Relaxed structures from a DFT study of an adlayer of CN on Hf/N-terminated HfN(100)

They can include metastable forms and reference structures, such as a clean host or a free molecule. Learned potentials proposed many of the starting structures, and made any amorphous part.

A slab (CHf40N41), relaxed in rev-vdW-DF2 with the first 40 atoms held:
82
Lattice="10.1277 0 0 0 10.1277 0 0 0 25" pbc="T T F"
N 0.01 0 6
Hf 5.074 0 6
N 3.048 1.013 6
Hf 8.112 1.013 6
Hf 1.023 2.026 6
N 6.087 2.026 6
Hf 4.061 3.038 6
N 9.125 3.038 6
N 2.035 4.051 6
Hf 7.099 4.051 6
Hf 0.01 5.064 6
N 5.074 5.064 6
Hf 3.048 6.077 6
N 8.112 6.077 6
N 1.023 7.089 6
Hf 6.087 7.089 6
N 4.061 8.102 6
Hf 9.125 8.102 6
Hf 2.035 9.115 6
N 7.099 9.115 6
Hf 0.01 0 8.265
N 5.074 0 8.265
Hf 3.048 1.013 8.265
N 8.112 1.013 8.265
N 1.023 2.026 8.265
Hf 6.087 2.026 8.265
N 4.061 3.038 8.265
Hf 9.125 3.038 8.265
Hf 2.035 4.051 8.265
N 7.099 4.051 8.265
N 0.01 5.064 8.265
Hf 5.074 5.064 8.265
N 3.048 6.077 8.265
Hf 8.112 6.077 8.265
Hf 1.023 7.089 8.265
N 6.087 7.089 8.265
Hf 4.061 8.102 8.265
N 9.125 8.102 8.265
N 2.035 9.115 8.265
Hf 7.099 9.115 8.265
Hf 8.113 1.02 10.53
Hf 1.023 2.016 10.53
Hf 4.072 3.052 10.535
Hf 7.084 4.059 10.535
Hf 0.009 5.057 10.524
Hf 3.071 6.084 10.521
Hf 6.064 7.084 10.52
Hf 9.127 8.107 10.524
Hf 2.05 9.107 10.538
N 0.013 10.124 10.55
Hf 5.064 10.116 10.537
N 3.053 1.015 10.563
N 6.083 2.025 10.562
N 9.121 3.042 10.552
N 2.04 4.054 10.559
N 5.074 5.062 10.595
N 8.108 6.082 10.558
N 1.029 7.082 10.56
N 4.062 8.102 10.576
N 7.096 9.109 10.561
Hf 3.049 1.004 12.717
Hf 6.086 2.032 12.716
Hf 9.126 3.035 12.706
Hf 2.032 4.042 12.706
N 2.994 6.05 12.729
Hf 8.118 6.072 12.704
Hf 1.018 7.092 12.707
N 6.147 7.103 12.728
Hf 7.106 9.122 12.707
Hf 0.011 10.127 12.706
N 4.057 3.038 12.847
N 7.1 4.056 12.848
N 0.012 5.06 12.848
Hf 4.069 8.082 12.841
N 9.125 8.101 12.85
N 5.082 0.005 12.858
N 8.112 1.016 12.854
N 1.024 2.02 12.853
Hf 5.064 5.094 12.872
N 2.03 9.11 12.86
C 4.492 6.814 14.817
N 4.853 5.729 15.145

A slab (CHf40N41), relaxed in rev-vdW-DF2 with the first 40 atoms held:
82
Lattice="10.1277 0 0 0 10.1277 0 0 0 25" pbc="T T F"
N 0.01 0 6
Hf 5.074 0 6
N 3.048 1.013 6
Hf 8.112 1.013 6
Hf 1.023 2.026 6
N 6.087 2.026 6
Hf 4.061 3.038 6
N 9.125 3.038 6
N 2.035 4.051 6
Hf 7.099 4.051 6
Hf 0.01 5.064 6
N 5.074 5.064 6
Hf 3.048 6.077 6
N 8.112 6.077 6
N 1.023 7.089 6
Hf 6.087 7.089 6
N 4.061 8.102 6
Hf 9.125 8.102 6
Hf 2.035 9.115 6
N 7.099 9.115 6
Hf 0.01 0 8.265
N 5.074 0 8.265
Hf 3.048 1.013 8.265
N 8.112 1.013 8.265
N 1.023 2.026 8.265
Hf 6.087 2.026 8.265
N 4.061 3.038 8.265
Hf 9.125 3.038 8.265
Hf 2.035 4.051 8.265
N 7.099 4.051 8.265
N 0.01 5.064 8.265
Hf 5.074 5.064 8.265
N 3.048 6.077 8.265
Hf 8.112 6.077 8.265
Hf 1.023 7.089 8.265
N 6.087 7.089 8.265
Hf 4.061 8.102 8.265
N 9.125 8.102 8.265
N 2.035 9.115 8.265
Hf 7.099 9.115 8.265
Hf 5.074 0 10.531
Hf 8.133 1.002 10.531
Hf 1.012 2.004 10.531
Hf 4.058 3.04 10.53
Hf 7.097 4.048 10.531
Hf 0.01 5.064 10.531
Hf 3.05 6.08 10.53
Hf 6.09 7.087 10.531
Hf 9.136 8.123 10.531
Hf 2.014 9.126 10.531
N 0.01 0 10.551
N 3.047 1.012 10.561
N 6.092 2.021 10.558
N 9.125 3.037 10.561
N 2.031 4.046 10.557
N 5.074 5.064 10.551
N 8.117 6.082 10.557
N 1.022 7.091 10.561
N 4.056 8.107 10.558
N 7.101 9.115 10.561
Hf 3.049 1.013 12.716
Hf 6.084 2.027 12.708
Hf 9.125 3.039 12.716
Hf 2.037 4.054 12.708
Hf 5.074 5.064 12.71
Hf 8.111 6.074 12.708
Hf 1.023 7.089 12.716
Hf 4.064 8.101 12.708
Hf 7.098 9.114 12.716
N 5.074 0 12.85
N 8.099 1.02 12.816
N 1.03 2.038 12.815
N 0.01 5.064 12.85
N 9.118 8.089 12.816
N 2.049 9.108 12.815
Hf 0.01 0 12.877
N 4.057 3.039 12.852
N 7.098 4.047 12.852
N 3.049 6.08 12.852
N 6.09 7.088 12.852
C 0.014 0.001 15.151
N 0.018 0.002 16.322

A slab (C3Hf40N43), relaxed in rev-vdW-DF2 with the first 40 atoms held:
86
Lattice="10.1277 0 0 0 10.1277 0 0 0 25" pbc="T T F"
N 0.01 0 6
Hf 5.074 0 6
N 3.048 1.013 6
Hf 8.112 1.013 6
Hf 1.023 2.026 6
N 6.087 2.026 6
Hf 4.061 3.038 6
N 9.125 3.038 6
N 2.035 4.051 6
Hf 7.099 4.051 6
Hf 0.01 5.064 6
N 5.074 5.064 6
Hf 3.048 6.077 6
N 8.112 6.077 6
N 1.023 7.089 6
Hf 6.087 7.089 6
N 4.061 8.102 6
Hf 9.125 8.102 6
Hf 2.035 9.115 6
N 7.099 9.115 6
Hf 0.01 0 8.265
N 5.074 0 8.265
Hf 3.048 1.013 8.265
N 8.112 1.013 8.265
N 1.023 2.026 8.265
Hf 6.087 2.026 8.265
N 4.061 3.038 8.265
Hf 9.125 3.038 8.265
Hf 2.035 4.051 8.265
N 7.099 4.051 8.265
N 0.01 5.064 8.265
Hf 5.074 5.064 8.265
N 3.048 6.077 8.265
Hf 8.112 6.077 8.265
Hf 1.023 7.089 8.265
N 6.087 7.089 8.265
Hf 4.061 8.102 8.265
N 9.125 8.102 8.265
N 2.035 9.115 8.265
Hf 7.099 9.115 8.265
Hf 5.071 -0.001 10.51
Hf 8.095 1.003 10.527
Hf 1.035 2.016 10.53
Hf 4.073 3.034 10.514
Hf 7.086 4.051 10.514
Hf 10.123 5.073 10.525
Hf 3.065 6.09 10.526
Hf 6.091 7.091 10.509
Hf 9.112 8.094 10.534
Hf 2.052 9.123 10.535
N 3.055 1.015 10.581
N 6.087 2.023 10.604
N 9.12 3.036 10.564
N 2.041 4.055 10.573
N 5.076 5.067 10.581
N 8.108 6.074 10.606
N 1.026 7.093 10.569
N 4.064 8.104 10.607
N 7.096 9.114 10.584
N 0.007 10.123 10.576
N 5.074 0.007 12.65
N 6.092 7.086 12.649
Hf 0.011 0 12.721
Hf 9.129 3.028 12.704
N 4.049 3.104 12.717
N 7.117 3.982 12.71
Hf 2.032 4.058 12.707
Hf 1.026 7.092 12.718
Hf 3.053 1.028 12.833
N 0.007 5.061 12.837
Hf 5.087 5.074 12.829
N 3.051 6.085 12.849
Hf 7.09 9.107 12.836
N 8.11 1.013 12.852
N 1.022 2.032 12.856
Hf 6.065 2.017 12.884
Hf 8.102 6.064 12.877
Hf 4.08 8.116 12.886
N 9.127 8.095 12.853
N 2.039 9.115 12.851
C 4.309 1.476 14.806
C 6.38 5.452 14.796
C 5.816 8.684 14.797
N 5.404 1.832 15.09
N 7.478 5.792 15.089
N 4.725 8.322 15.085

A slab (C3Hf40N43), relaxed in rev-vdW-DF2 with the first 40 atoms held:
86
Lattice="10.1277 0 0 0 10.1277 0 0 0 25" pbc="T T F"
N 0.01 0 6
Hf 5.074 0 6
N 3.048 1.013 6
Hf 8.112 1.013 6
Hf 1.023 2.026 6
N 6.087 2.026 6
Hf 4.061 3.038 6
N 9.125 3.038 6
N 2.035 4.051 6
Hf 7.099 4.051 6
Hf 0.01 5.064 6
N 5.074 5.064 6
Hf 3.048 6.077 6
N 8.112 6.077 6
N 1.023 7.089 6
Hf 6.087 7.089 6
N 4.061 8.102 6
Hf 9.125 8.102 6
Hf 2.035 9.115 6
N 7.099 9.115 6
Hf 0.01 0 8.265
N 5.074 0 8.265
Hf 3.048 1.013 8.265
N 8.112 1.013 8.265
N 1.023 2.026 8.265
Hf 6.087 2.026 8.265
N 4.061 3.038 8.265
Hf 9.125 3.038 8.265
Hf 2.035 4.051 8.265
N 7.099 4.051 8.265
N 0.01 5.064 8.265
Hf 5.074 5.064 8.265
N 3.048 6.077 8.265
Hf 8.112 6.077 8.265
Hf 1.023 7.089 8.265
N 6.087 7.089 8.265
Hf 4.061 8.102 8.265
N 9.125 8.102 8.265
N 2.035 9.115 8.265
Hf 7.099 9.115 8.265
Hf 8.128 1.017 10.534
Hf 1.004 2.013 10.514
Hf 4.057 3.009 10.514
Hf 7.123 4.057 10.51
Hf 10.123 5.08 10.519
Hf 3.047 6.103 10.498
Hf 6.098 7.093 10.538
Hf 9.14 8.096 10.542
Hf 2.034 9.121 10.518
Hf 5.053 10.112 10.534
N 3.04 1.01 10.606
N 6.091 2.02 10.566
N 9.128 3.039 10.607
N 2.034 4.053 10.562
N 5.073 5.056 10.572
N 8.115 6.079 10.582
N 1.025 7.093 10.609
N 4.061 8.101 10.579
N 7.104 9.117 10.587
N 0.009 10.124 10.592
Hf 6.076 2.012 12.707
N 0.997 2.092 12.714
Hf 2.042 4.047 12.687
N 7.046 4.022 12.71
N 0.079 5.084 12.724
Hf 5.08 5.058 12.698
N 3.07 6.014 12.7
N 2.036 9.113 12.661
Hf 7.102 9.107 12.735
Hf 0.016 0.014 12.849
N 4.058 3.032 12.833
Hf 8.122 6.072 12.839
Hf 4.062 8.088 12.832
Hf 3.03 1.001 12.88
N 8.105 1.02 12.856
Hf 9.109 3.064 12.882
Hf 1.052 7.099 12.889
N 6.089 7.075 12.866
N 9.14 8.103 12.872
N 5.068 10.122 12.857
C 1.287 0.469 14.808
C 8.521 4.807 14.814
C 2.821 7.626 14.808
N 2.376 0.848 15.09
N 8.879 3.713 15.103
N 1.733 7.252 15.095

A slab (C3Hf40N43), relaxed in rev-vdW-DF2 with the first 40 atoms held:
86
Lattice="10.1277 0 0 0 10.1277 0 0 0 25" pbc="T T F"
N 0.01 0 6
Hf 5.074 0 6
N 3.048 1.013 6
Hf 8.112 1.013 6
Hf 1.023 2.026 6
N 6.087 2.026 6
Hf 4.061 3.038 6
N 9.125 3.038 6
N 2.035 4.051 6
Hf 7.099 4.051 6
Hf 0.01 5.064 6
N 5.074 5.064 6
Hf 3.048 6.077 6
N 8.112 6.077 6
N 1.023 7.089 6
Hf 6.087 7.089 6
N 4.061 8.102 6
Hf 9.125 8.102 6
Hf 2.035 9.115 6
N 7.099 9.115 6
Hf 0.01 0 8.265
N 5.074 0 8.265
Hf 3.048 1.013 8.265
N 8.112 1.013 8.265
N 1.023 2.026 8.265
Hf 6.087 2.026 8.265
N 4.061 3.038 8.265
Hf 9.125 3.038 8.265
Hf 2.035 4.051 8.265
N 7.099 4.051 8.265
N 0.01 5.064 8.265
Hf 5.074 5.064 8.265
N 3.048 6.077 8.265
Hf 8.112 6.077 8.265
Hf 1.023 7.089 8.265
N 6.087 7.089 8.265
Hf 4.061 8.102 8.265
N 9.125 8.102 8.265
N 2.035 9.115 8.265
Hf 7.099 9.115 8.265
Hf 5.066 0.015 10.533
Hf 8.1 1.032 10.523
Hf 1.024 2.039 10.515
Hf 4.063 3.034 10.509
Hf 7.098 4.054 10.509
Hf 0.009 5.05 10.515
Hf 3.06 6.059 10.526
Hf 6.095 7.076 10.538
Hf 9.116 8.089 10.53
Hf 2.044 9.127 10.529
N 0.006 0.007 10.571
N 3.045 1.019 10.584
N 6.085 2.025 10.603
N 9.123 3.038 10.597
N 2.04 4.051 10.6
N 5.077 5.059 10.587
N 8.115 6.067 10.588
N 1.026 7.082 10.568
N 4.065 8.1 10.573
N 7.095 9.121 10.571
N 4.058 3.035 12.645
N 7.106 4.041 12.649
N 0.953 2.015 12.712
N 0.084 5.072 12.71
Hf 1.032 7.092 12.706
Hf 4.062 8.099 12.72
Hf 7.098 9.114 12.719
Hf 0.002 10.121 12.707
N 5.073 0.001 12.849
Hf 3.036 1.013 12.833
N 8.107 1.018 12.838
Hf 5.086 5.055 12.84
Hf 8.121 6.076 12.837
Hf 6.073 2.046 12.884
Hf 9.115 3.06 12.875
Hf 2.049 4.03 12.879
N 3.05 6.071 12.85
N 6.089 7.093 12.865
N 9.131 8.102 12.854
N 2.029 9.113 12.855
C 2.589 2.273 14.804
C 5.5 3.777 14.8
C 8.575 4.82 14.808
N 5.838 2.676 15.08
N 2.246 3.373 15.081
N 8.946 3.727 15.075

A slab (C3Hf40N43), relaxed in rev-vdW-DF2 with the first 40 atoms held:
86
Lattice="10.1277 0 0 0 10.1277 0 0 0 25" pbc="T T F"
N 0.01 0 6
Hf 5.074 0 6
N 3.048 1.013 6
Hf 8.112 1.013 6
Hf 1.023 2.026 6
N 6.087 2.026 6
Hf 4.061 3.038 6
N 9.125 3.038 6
N 2.035 4.051 6
Hf 7.099 4.051 6
Hf 0.01 5.064 6
N 5.074 5.064 6
Hf 3.048 6.077 6
N 8.112 6.077 6
N 1.023 7.089 6
Hf 6.087 7.089 6
N 4.061 8.102 6
Hf 9.125 8.102 6
Hf 2.035 9.115 6
N 7.099 9.115 6
Hf 0.01 0 8.265
N 5.074 0 8.265
Hf 3.048 1.013 8.265
N 8.112 1.013 8.265
N 1.023 2.026 8.265
Hf 6.087 2.026 8.265
N 4.061 3.038 8.265
Hf 9.125 3.038 8.265
Hf 2.035 4.051 8.265
N 7.099 4.051 8.265
N 0.01 5.064 8.265
Hf 5.074 5.064 8.265
N 3.048 6.077 8.265
Hf 8.112 6.077 8.265
Hf 1.023 7.089 8.265
N 6.087 7.089 8.265
Hf 4.061 8.102 8.265
N 9.125 8.102 8.265
N 2.035 9.115 8.265
Hf 7.099 9.115 8.265
Hf 8.12 0.997 10.535
Hf 1.013 2.01 10.525
Hf 4.071 3.053 10.524
Hf 7.092 4.069 10.532
Hf 10.125 5.081 10.527
Hf 3.051 6.089 10.513
Hf 6.089 7.085 10.51
Hf 9.123 8.105 10.509
Hf 2.034 9.102 10.514
Hf 5.086 10.112 10.531
N 3.051 1.01 10.566
N 6.091 2.026 10.574
N 9.12 3.041 10.572
N 2.032 4.054 10.569
N 5.072 5.066 10.6
N 8.113 6.079 10.604
N 1.022 7.09 10.585
N 4.064 8.1 10.589
N 7.101 9.108 10.588
N 0.012 10.123 10.603
N 9.133 8.105 12.649
Hf 3.058 1.014 12.704
Hf 6.087 2.023 12.72
Hf 9.125 3.037 12.719
Hf 2.028 4.047 12.704
N 2.986 6.054 12.712
N 6.085 7.075 12.654
N 2.098 9.134 12.714
N 1.026 2.02 12.838
N 4.058 3.041 12.837
N 7.096 4.055 12.841
N 0.005 5.062 12.85
Hf 1.017 7.103 12.835
Hf 4.071 8.09 12.841
Hf 7.106 9.107 12.84
N 5.075 0.003 12.866
N 8.119 1.014 12.854
Hf 5.056 5.079 12.874
Hf 8.101 6.096 12.884
Hf 0.026 10.113 12.877
C 4.444 6.79 14.805
C 7.531 7.833 14.801
C 0.639 8.399 14.801
N 4.764 5.684 15.091
N 7.916 6.747 15.08
N 0.294 9.495 15.097

A slab (C4Hf40N44), relaxed in rev-vdW-DF2 with the first 40 atoms held:
88
Lattice="10.1277 0 0 0 10.1277 0 0 0 25" pbc="T T F"
N 0.01 0 6
Hf 5.074 0 6
N 3.048 1.013 6
Hf 8.112 1.013 6
Hf 1.023 2.026 6
N 6.087 2.026 6
Hf 4.061 3.038 6
N 9.125 3.038 6
N 2.035 4.051 6
Hf 7.099 4.051 6
Hf 0.01 5.064 6
N 5.074 5.064 6
Hf 3.048 6.077 6
N 8.112 6.077 6
N 1.023 7.089 6
Hf 6.087 7.089 6
N 4.061 8.102 6
Hf 9.125 8.102 6
Hf 2.035 9.115 6
N 7.099 9.115 6
Hf 0.01 0 8.265
N 5.074 0 8.265
Hf 3.048 1.013 8.265
N 8.112 1.013 8.265
N 1.023 2.026 8.265
Hf 6.087 2.026 8.265
N 4.061 3.038 8.265
Hf 9.125 3.038 8.265
Hf 2.035 4.051 8.265
N 7.099 4.051 8.265
N 0.01 5.064 8.265
Hf 5.074 5.064 8.265
N 3.048 6.077 8.265
Hf 8.112 6.077 8.265
Hf 1.023 7.089 8.265
N 6.087 7.089 8.265
Hf 4.061 8.102 8.265
N 9.125 8.102 8.265
N 2.035 9.115 8.265
Hf 7.099 9.115 8.265
Hf 8.11 1.027 10.537
Hf 1.001 2.01 10.505
Hf 4.077 3.016 10.505
Hf 7.099 4.051 10.512
Hf 10.122 5.086 10.505
Hf 3.07 6.093 10.505
Hf 6.088 7.075 10.536
Hf 9.139 8.104 10.537
Hf 2.036 9.115 10.512
Hf 5.059 10.126 10.537
N 3.042 1.011 10.611
N 6.088 2.022 10.588
N 9.123 3.045 10.611
N 2.036 4.051 10.563
N 5.075 5.058 10.611
N 8.111 6.08 10.588
N 1.029 7.091 10.611
N 4.064 8.103 10.588
N 7.099 9.115 10.6
N 0.007 10.127 10.588
N 0.993 2.094 12.705
N 3.992 3.008 12.705
Hf 2.035 4.051 12.676
N 7.1 4.051 12.65
N 0.079 5.094 12.705
N 3.079 6.008 12.705
N 2.035 9.115 12.65
Hf 7.099 9.115 12.744
Hf 0.006 0.015 12.838
Hf 6.072 2.021 12.838
Hf 8.127 6.081 12.838
Hf 4.065 8.087 12.838
Hf 3.024 0.998 12.888
N 8.108 1.027 12.868
Hf 9.11 3.063 12.888
Hf 5.089 5.039 12.888
Hf 1.047 7.104 12.888
N 6.09 7.075 12.867
N 9.139 8.106 12.868
N 5.059 10.124 12.867
C 1.264 0.466 14.806
C 5.621 3.28 14.805
C 8.578 4.822 14.806
C 2.807 7.636 14.805
N 2.356 0.84 15.075
N 8.953 3.73 15.075
N 5.247 4.372 15.075
N 1.715 7.262 15.075

A slab (C4Hf40N44), relaxed in rev-vdW-DF2 with the first 40 atoms held:
88
Lattice="10.1277 0 0 0 10.1277 0 0 0 25" pbc="T T F"
N 0.01 0 6
Hf 5.074 0 6
N 3.048 1.013 6
Hf 8.112 1.013 6
Hf 1.023 2.026 6
N 6.087 2.026 6
Hf 4.061 3.038 6
N 9.125 3.038 6
N 2.035 4.051 6
Hf 7.099 4.051 6
Hf 0.01 5.064 6
N 5.074 5.064 6
Hf 3.048 6.077 6
N 8.112 6.077 6
N 1.023 7.089 6
Hf 6.087 7.089 6
N 4.061 8.102 6
Hf 9.125 8.102 6
Hf 2.035 9.115 6
N 7.099 9.115 6
Hf 0.01 0 8.265
N 5.074 0 8.265
Hf 3.048 1.013 8.265
N 8.112 1.013 8.265
N 1.023 2.026 8.265
Hf 6.087 2.026 8.265
N 4.061 3.038 8.265
Hf 9.125 3.038 8.265
Hf 2.035 4.051 8.265
N 7.099 4.051 8.265
N 0.01 5.064 8.265
Hf 5.074 5.064 8.265
N 3.048 6.077 8.265
Hf 8.112 6.077 8.265
Hf 1.023 7.089 8.265
N 6.087 7.089 8.265
Hf 4.061 8.102 8.265
N 9.125 8.102 8.265
N 2.035 9.115 8.265
Hf 7.099 9.115 8.265
Hf 5.071 0.004 10.502
Hf 8.112 0.996 10.526
Hf 1.026 2.003 10.529
Hf 4.072 3.043 10.508
Hf 7.088 4.045 10.51
Hf 0.003 5.086 10.528
Hf 3.048 6.099 10.529
Hf 6.089 7.089 10.502
Hf 9.127 8.098 10.528
Hf 2.037 9.116 10.528
N 3.051 1.018 10.586
N 6.089 2.022 10.607
N 9.124 3.037 10.573
N 2.037 4.053 10.584
N 5.075 5.069 10.58
N 8.11 6.074 10.614
N 1.022 7.1 10.595
N 4.061 8.107 10.61
N 7.098 9.113 10.586
N 0.009 10.121 10.624
N 5.076 0.013 12.642
N 6.087 7.088 12.641
Hf 9.133 3.027 12.712
N 4.049 3.107 12.71
N 7.119 3.982 12.703
Hf 2.028 4.066 12.716
N 9.059 8.077 12.735
N 2.101 9.144 12.732
Hf 3.061 1.036 12.83
N 8.112 1.008 12.847
Hf 5.075 5.075 12.821
Hf 7.084 9.109 12.829
N 1.027 2.028 12.857
Hf 6.074 2.023 12.881
N 10.126 5.062 12.853
N 3.053 6.09 12.863
Hf 8.098 6.064 12.887
Hf 1.021 7.098 12.851
Hf 4.076 8.117 12.891
Hf 0.019 10.113 12.897
C 4.321 1.486 14.808
C 6.355 5.449 14.796
C 0.601 8.366 14.823
C 5.817 8.689 14.799
N 5.419 1.843 15.074
N 7.456 5.789 15.073
N 4.723 8.325 15.071
N 0.238 9.461 15.096

A slab (C4Hf40N44), relaxed in rev-vdW-DF2 with the first 40 atoms held:
88
Lattice="10.1277 0 0 0 10.1277 0 0 0 25" pbc="T T F"
N 0.01 0 6
Hf 5.074 0 6
N 3.048 1.013 6
Hf 8.112 1.013 6
Hf 1.023 2.026 6
N 6.087 2.026 6
Hf 4.061 3.038 6
N 9.125 3.038 6
N 2.035 4.051 6
Hf 7.099 4.051 6
Hf 0.01 5.064 6
N 5.074 5.064 6
Hf 3.048 6.077 6
N 8.112 6.077 6
N 1.023 7.089 6
Hf 6.087 7.089 6
N 4.061 8.102 6
Hf 9.125 8.102 6
Hf 2.035 9.115 6
N 7.099 9.115 6
Hf 0.01 0 8.265
N 5.074 0 8.265
Hf 3.048 1.013 8.265
N 8.112 1.013 8.265
N 1.023 2.026 8.265
Hf 6.087 2.026 8.265
N 4.061 3.038 8.265
Hf 9.125 3.038 8.265
Hf 2.035 4.051 8.265
N 7.099 4.051 8.265
N 0.01 5.064 8.265
Hf 5.074 5.064 8.265
N 3.048 6.077 8.265
Hf 8.112 6.077 8.265
Hf 1.023 7.089 8.265
N 6.087 7.089 8.265
Hf 4.061 8.102 8.265
N 9.125 8.102 8.265
N 2.035 9.115 8.265
Hf 7.099 9.115 8.265
Hf 8.106 1.008 10.535
Hf 1.025 2.001 10.529
Hf 4.077 3.032 10.516
Hf 7.085 4.051 10.535
Hf 10.116 5.08 10.522
Hf 3.046 6.093 10.504
Hf 6.092 7.086 10.502
Hf 9.13 8.108 10.505
Hf 2.045 9.121 10.521
Hf 5.076 10.123 10.522
N 3.056 1.016 10.59
N 6.088 2.021 10.622
N 9.121 3.037 10.576
N 2.035 4.052 10.582
N 5.067 5.068 10.584
N 8.108 6.077 10.609
N 1.022 7.096 10.581
N 4.064 8.103 10.608
N 7.102 9.115 10.587
N 0.009 10.126 10.618
N 6.083 7.087 12.641
N 9.129 8.107 12.642
Hf 9.12 3.038 12.726
N 4.041 3.1 12.723
Hf 2.017 4.054 12.704
N 2.982 6.067 12.708
N 2.107 9.136 12.723
N 5.099 10.067 12.734
Hf 3.067 1.022 12.839
N 7.091 4.053 12.847
N -0.001 5.068 12.85
Hf 5.059 5.075 12.825
Hf 1.013 7.101 12.825
Hf 7.112 9.097 12.832
N 8.116 1.009 12.852
N 1.022 2.027 12.854
Hf 6.071 2.022 12.894
Hf 8.102 6.088 12.884
Hf 4.069 8.085 12.887
Hf 0.027 10.122 12.892
C 4.325 1.452 14.827
C 4.612 6.324 14.809
C 7.534 7.818 14.797
C 0.625 8.378 14.802
N 5.421 1.813 15.1
N 7.896 6.724 15.071
N 4.25 7.421 15.074
N 0.275 9.475 15.08

A slab (C4Hf40N44), relaxed in rev-vdW-DF2 with the first 40 atoms held:
88
Lattice="10.1277 0 0 0 10.1277 0 0 0 25" pbc="T T F"
N 0.01 0 6
Hf 5.074 0 6
N 3.048 1.013 6
Hf 8.112 1.013 6
Hf 1.023 2.026 6
N 6.087 2.026 6
Hf 4.061 3.038 6
N 9.125 3.038 6
N 2.035 4.051 6
Hf 7.099 4.051 6
Hf 0.01 5.064 6
N 5.074 5.064 6
Hf 3.048 6.077 6
N 8.112 6.077 6
N 1.023 7.089 6
Hf 6.087 7.089 6
N 4.061 8.102 6
Hf 9.125 8.102 6
Hf 2.035 9.115 6
N 7.099 9.115 6
Hf 0.01 0 8.265
N 5.074 0 8.265
Hf 3.048 1.013 8.265
N 8.112 1.013 8.265
N 1.023 2.026 8.265
Hf 6.087 2.026 8.265
N 4.061 3.038 8.265
Hf 9.125 3.038 8.265
Hf 2.035 4.051 8.265
N 7.099 4.051 8.265
N 0.01 5.064 8.265
Hf 5.074 5.064 8.265
N 3.048 6.077 8.265
Hf 8.112 6.077 8.265
Hf 1.023 7.089 8.265
N 6.087 7.089 8.265
Hf 4.061 8.102 8.265
N 9.125 8.102 8.265
N 2.035 9.115 8.265
Hf 7.099 9.115 8.265
Hf 5.071 0.002 10.502
Hf 8.112 0.996 10.529
Hf 1.026 2.004 10.535
Hf 4.071 3.041 10.508
Hf 7.088 4.045 10.51
Hf 0.003 5.088 10.524
Hf 3.048 6.099 10.525
Hf 6.09 7.088 10.502
Hf 9.127 8.099 10.528
Hf 2.037 9.117 10.528
N 3.052 1.015 10.59
N 6.088 2.022 10.603
N 9.124 3.039 10.574
N 2.036 4.056 10.583
N 5.074 5.069 10.583
N 8.111 6.071 10.611
N 1.024 7.096 10.617
N 4.063 8.105 10.608
N 7.1 9.112 10.588
N 0.011 10.117 10.602
N 5.079 0.01 12.641
N 6.089 7.085 12.641
Hf 9.133 3.022 12.713
N 4.048 3.105 12.71
N 7.117 3.98 12.703
Hf 2.027 4.06 12.716
N 9.065 8.065 12.734
N 2.106 9.131 12.732
Hf 3.058 1.032 12.834
N 0.002 5.068 12.837
Hf 5.077 5.071 12.822
N 3.048 6.089 12.847
Hf 7.09 9.109 12.832
N 8.107 1.008 12.863
N 1.03 2.034 12.875
Hf 6.075 2.019 12.878
Hf 8.096 6.061 12.883
Hf 1.018 7.11 12.894
Hf 4.082 8.117 12.888
Hf 0.016 10.126 12.854
C 4.321 1.484 14.809
C 6.353 5.445 14.797
C 5.826 8.69 14.801
C 0.436 8.857 14.831
N 5.42 1.839 15.075
N 7.455 5.785 15.07
N 0.801 7.761 15.093
N 4.73 8.327 15.068

A slab (C5Hf40N45), relaxed in rev-vdW-DF2 with the first 40 atoms held:
90
Lattice="10.1277 0 0 0 10.1277 0 0 0 25" pbc="T T F"
N 0.01 0 6
Hf 5.074 0 6
N 3.048 1.013 6
Hf 8.112 1.013 6
Hf 1.023 2.026 6
N 6.087 2.026 6
Hf 4.061 3.038 6
N 9.125 3.038 6
N 2.035 4.051 6
Hf 7.099 4.051 6
Hf 0.01 5.064 6
N 5.074 5.064 6
Hf 3.048 6.077 6
N 8.112 6.077 6
N 1.023 7.089 6
Hf 6.087 7.089 6
N 4.061 8.102 6
Hf 9.125 8.102 6
Hf 2.035 9.115 6
N 7.099 9.115 6
Hf 0.01 0 8.265
N 5.074 0 8.265
Hf 3.048 1.013 8.265
N 8.112 1.013 8.265
N 1.023 2.026 8.265
Hf 6.087 2.026 8.265
N 4.061 3.038 8.265
Hf 9.125 3.038 8.265
Hf 2.035 4.051 8.265
N 7.099 4.051 8.265
N 0.01 5.064 8.265
Hf 5.074 5.064 8.265
N 3.048 6.077 8.265
Hf 8.112 6.077 8.265
Hf 1.023 7.089 8.265
N 6.087 7.089 8.265
Hf 4.061 8.102 8.265
N 9.125 8.102 8.265
N 2.035 9.115 8.265
Hf 7.099 9.115 8.265
Hf 8.11 1.012 10.523
Hf 1.028 2.037 10.517
Hf 4.065 3.035 10.496
Hf 7.111 4.051 10.539
Hf 0.001 5.065 10.535
Hf 3.042 6.077 10.497
Hf 6.084 7.078 10.514
Hf 9.131 8.107 10.522
Hf 2.03 9.132 10.511
Hf 5.077 10.111 10.51
N 0.007 0.01 10.624
N 3.055 1.013 10.598
N 6.084 2.021 10.605
N 9.131 3.033 10.604
N 2.03 4.056 10.61
N 5.074 5.057 10.589
N 8.111 6.08 10.632
N 1.025 7.093 10.597
N 4.056 8.098 10.608
N 7.103 9.103 10.601
N 4.054 3.03 12.634
N 3.044 6.075 12.63
N 8.055 0.981 12.735
N 1.098 2.049 12.719
N 6.018 7.06 12.724
N 9.189 8.133 12.732
N 2.017 9.191 12.712
N 5.088 10.046 12.714
Hf 6.091 2.016 12.844
Hf 5.067 5.046 12.828
Hf 1.025 7.101 12.834
Hf 7.096 9.093 12.837
Hf 0.009 0.027 12.898
Hf 3.073 1.024 12.869
Hf 9.121 3.043 12.855
N 7.098 4.046 12.884
Hf 2.055 4.063 12.888
N 0.016 5.073 12.864
Hf 8.108 6.077 12.902
Hf 4.046 8.082 12.88
C 4.834 1.573 14.813
C 9.559 1.777 14.823
C 3.801 4.638 14.799
C 2.29 7.542 14.804
C 7.512 7.836 14.821
N 3.737 1.196 15.044
N 9.923 0.678 15.075
N 2.697 4.298 15.054
N 7.885 6.744 15.088
N 3.393 7.891 15.051
